Relaxed crystal structures

MnGeN2 (Pna21), relaxed in r2SCAN:
{"group": "Pna2_1", "cell": {"a": 5.451, "b": 6.61, "c": 5.256}, "sites": [["Mn", "4a", 0.0781, 0.625, 0], ["Ge", "4a", 0.0722, 0.125, 0.0008], ["N", "4a", 0.0625, 0.1048, 0.355], ["N", "4a", 0.1018, 0.6459, 0.3978]]}

MnS (Fm-3m), relaxed in r2SCAN:
{"group": "Fm-3m", "cell": {"a": 5.168}, "sites": [["Mn", "4a", 0, 0, 0], ["S", "4b", 0.5, 0.5, 0.5]]}

MnSe (F-43m), relaxed in r2SCAN:
{"group": "F-43m", "cell": {"a": 5.84}, "sites": [["Mn", "4a", 0, 0, 0], ["Se", "4c", 0.25, 0.25, 0.25]]}

ZnMnSe2 (I-42d), relaxed in r2SCAN:
{"group": "I-42d", "cell": {"a": 5.778, "c": 11.42}, "sites": [["Mn", "4a", 0, 0, 0], ["Zn", "4b", 0, 0, 0.5], ["Se", "8d", 0.2602, 0.25, 0.125]]}

ZnMnS2 (I-42d), relaxed in r2SCAN:
{"group": "I-42d", "cell": {"a": 5.493, "c": 10.848}, "sites": [["Mn", "4a", 0, 0, 0], ["Zn", "4b", 0, 0, 0.5], ["S", "8d", 0.2596, 0.25, 0.125]]}

CdZn3Mn4S8 (P-4), relaxed in r2SCAN:
{"group": "P-4", "cell": {"a": 5.542, "c": 11.012}, "sites": [["Mn", "1a", 0, 0, 0], ["Mn", "1d", 0.5, 0.5, 0.5], ["Mn", "2g", 0, 0.5, 0.2432], ["Cd", "1b", 0, 0, 0.5], ["Zn", "1c", 0.5, 0.5, 0], ["Zn", "2g", 0, 0.5, 0.7567], ["S", "4h", 0.2588, 0.2488, 0.1216], ["S", "4h", 0.745, 0.7355, 0.6353]]}

Zn7Mn9S16 (P-4), relaxed in r2SCAN:
{"group": "P-4", "cell": {"a": 7.772, "c": 10.899}, "sites": [["Mn", "1a", 0, 0, 0], ["Mn", "1b", 0, 0, 0.5], ["Mn", "1d", 0.5, 0.5, 0.5], ["Mn", "2g", 0, 0.5, -0.0006], ["Mn", "4h", 0.2519, 0.2503, 0.7487], ["Zn", "1c", 0.5, 0.5, 0], ["Zn", "2g", 0, 0.5, 0.4995], ["Zn", "4h", 0.252, 0.2516, 0.2513], ["S", "4h", 0.251, 0.0053, 0.1282], ["S", "4h", 0.7452, 0.5051, 0.1249], ["S", "4h", 0.7453, 0.0055, 0.6251], ["S", "4h", 0.2456, 0.5042, 0.6235]]}

CdZn3Mn4S8 (Cmm2), relaxed in r2SCAN:
{"group": "Cmm2", "cell": {"a": 7.798, "b": 7.796, "c": 11.113}, "sites": [["Mn", "2a", 0, 0, 0.0007], ["Mn", "2b", 0, 0.5, 0], ["Mn", "4c", 0.25, 0.25, 0.2519], ["Cd", "2a", 0, 0, 0.5066], ["Zn", "2b", 0, 0.5, 0.5093], ["Zn", "4c", 0.25, 0.25, 0.7554], ["S", "4d", 0.2493, 0, 0.126], ["S", "4e", 0, 0.2657, 0.3774], ["S", "4d", 0.2629, 0, 0.638], ["S", "4e", 0, 0.2485, 0.8738]]}

CdZn3Mn4S8 (P1), relaxed in r2SCAN:
{"group": "P1", "cell": {"a": 6.757, "b": 7.837, "c": 6.4, "alpha": 89.95, "beta": 89.99, "gamma": 90.08}, "sites": [["Mn", "1a", 0.083, 0.625, 0], ["Mn", "1a", 0.9088, 0.3803, 0.4952], ["Mn", "1a", 0.5791, 0.8699, -0.0015], ["Mn", "1a", 0.4202, 0.1246, 0.4969], ["Cd", "1a", 0.0795, 0.1257, -0.0008], ["Zn", "1a", 0.9133, 0.8696, 0.4977], ["Zn", "1a", 0.5774, 0.3819, -0.0034], ["Zn", "1a", 0.4153, 0.6255, 0.4961], ["S", "1a", 0.0763, 0.1208, 0.396], ["S", "1a", 0.9077, 0.8633, 0.8625], ["S", "1a", 0.5738, 0.3817, 0.3635], ["S", "1a", 0.413, 0.621, 0.8635], ["S", "1a", 0.0865, 0.6301, 0.375], ["S", "1a", 0.9002, 0.3872, 0.8696], ["S", "1a", 0.5851, 0.8689, 0.3749], ["S", "1a", 0.4341, 0.13, 0.872]]}
